Relaxed point defects in SbMo26 (R-3m)

Each is one defect in a periodic cell, named by the atoms that it adds and removes. Nearby atoms may have rearranged, and its site needn't be the most stable one. Unless it was free, the lattice is the bulk crystal's, which may come from another functional.

Mo in place of one Sb atom (Mo53Sb), relaxed in r2SCAN:
54
Lattice="7.8128 0 -5.3718 -3.9064 6.7661 -5.3718 3.9064 6.7661 5.3718" pbc="T T T"
Mo 5.239 4.457 -8.536
Mo 1.24 6.766 -8.536
Mo 5.239 9.075 -8.536
Mo 3.906 6.766 -7.965
Mo 5.218 4.494 -5.858
Mo 1.283 6.766 -5.858
Mo 5.218 9.038 -5.858
Mo 3.906 6.766 -5.344
Mo 6.475 2.317 -4.873
Mo 2.593 4.491 -4.866
Mo -1.231 6.766 -4.873
Mo 6.533 6.766 -4.866
Mo 2.593 9.041 -4.866
Mo 6.475 11.215 -4.873
Mo 3.902 2.263 -4.024
Mo 0.009 4.51 -4.024
Mo 7.809 4.519 -4.024
Mo 0.009 9.022 -4.024
Mo 7.809 9.014 -4.024
Mo 3.902 11.269 -4.024
Mo 1.314 2.276 -3.202
Mo 5.216 4.499 -3.19
Mo 1.288 6.766 -3.19
Mo 9.091 6.766 -3.202
Mo 5.216 9.034 -3.19
Mo 1.314 11.256 -3.202
Mo 3.906 6.766 -2.686
Mo 6.499 2.276 -2.169
Mo 2.597 4.499 -2.181
Mo -1.278 6.766 -2.169
Mo 6.525 6.766 -2.181
Mo 2.597 9.034 -2.181
Mo 6.499 11.256 -2.169
Mo 3.911 2.263 -1.348
Mo 0.004 4.519 -1.348
Mo 7.804 4.51 -1.348
Mo 0.004 9.014 -1.348
Mo 7.804 9.022 -1.348
Mo 3.911 11.269 -1.348
Mo 1.338 2.317 -0.499
Mo 5.22 4.491 -0.506
Mo 1.28 6.766 -0.506
Mo 9.043 6.766 -0.499
Mo 5.22 9.041 -0.506
Mo 1.338 11.215 -0.499
Sb 0 0 0
Mo 3.906 6.766 -0.028
Mo 2.595 4.494 0.486
Mo 6.53 6.766 0.486
Mo 2.595 9.038 0.486
Mo 3.906 6.766 2.593
Mo 2.573 4.457 3.164
Mo 6.572 6.766 3.164
Mo 2.573 9.075 3.164

One Sb vacancy (Mo52Sb), relaxed in r2SCAN:
53
Lattice="7.8128 0 -5.3718 -3.9064 6.7661 -5.3718 3.9064 6.7661 5.3718" pbc="T T T"
Sb 3.906 6.766 -9.432
Mo 5.231 4.471 -8.519
Mo 1.256 6.766 -8.519
Mo 5.231 9.061 -8.519
Mo 5.235 4.465 -5.853
Mo 1.249 6.766 -5.853
Mo 5.235 9.067 -5.853
Mo 3.906 6.766 -5.412
Mo 6.488 2.294 -4.961
Mo -1.257 6.766 -4.961
Mo 6.488 11.238 -4.961
Mo 2.602 4.506 -4.911
Mo 6.516 6.766 -4.911
Mo 2.602 9.026 -4.911
Mo 3.91 2.253 -4.055
Mo -0.003 4.512 -4.055
Mo 7.813 4.507 -4.055
Mo -0.003 9.02 -4.055
Mo 7.813 9.025 -4.055
Mo 3.91 11.279 -4.055
Mo 1.304 2.259 -3.199
Mo 5.232 4.471 -3.197
Mo 1.256 6.766 -3.197
Mo 9.111 6.766 -3.199
Mo 5.232 9.061 -3.197
Mo 1.304 11.273 -3.199
Mo 3.906 6.766 -2.774
Mo 6.534 2.216 -2.223
Mo 2.588 4.483 -2.208
Mo -1.348 6.766 -2.223
Mo 6.543 6.766 -2.208
Mo 2.588 9.049 -2.208
Mo 6.534 11.316 -2.223
Mo 3.906 2.261 -1.369
Mo 0.005 4.513 -1.369
Mo 7.808 4.514 -1.369
Mo 0.005 9.019 -1.369
Mo 7.808 9.018 -1.369
Mo 3.906 11.271 -1.369
Mo 1.28 2.218 -0.514
Mo 5.225 4.483 -0.528
Mo 1.27 6.766 -0.528
Mo 9.158 6.766 -0.514
Mo 5.225 9.049 -0.528
Mo 1.28 11.314 -0.514
Mo 3.906 6.766 0.04
Mo 2.58 4.469 0.461
Mo 6.558 6.766 0.461
Mo 2.58 9.063 0.461
Mo 3.906 6.766 2.681
Mo 2.577 4.464 3.118
Mo 6.565 6.766 3.118
Mo 2.577 9.068 3.118
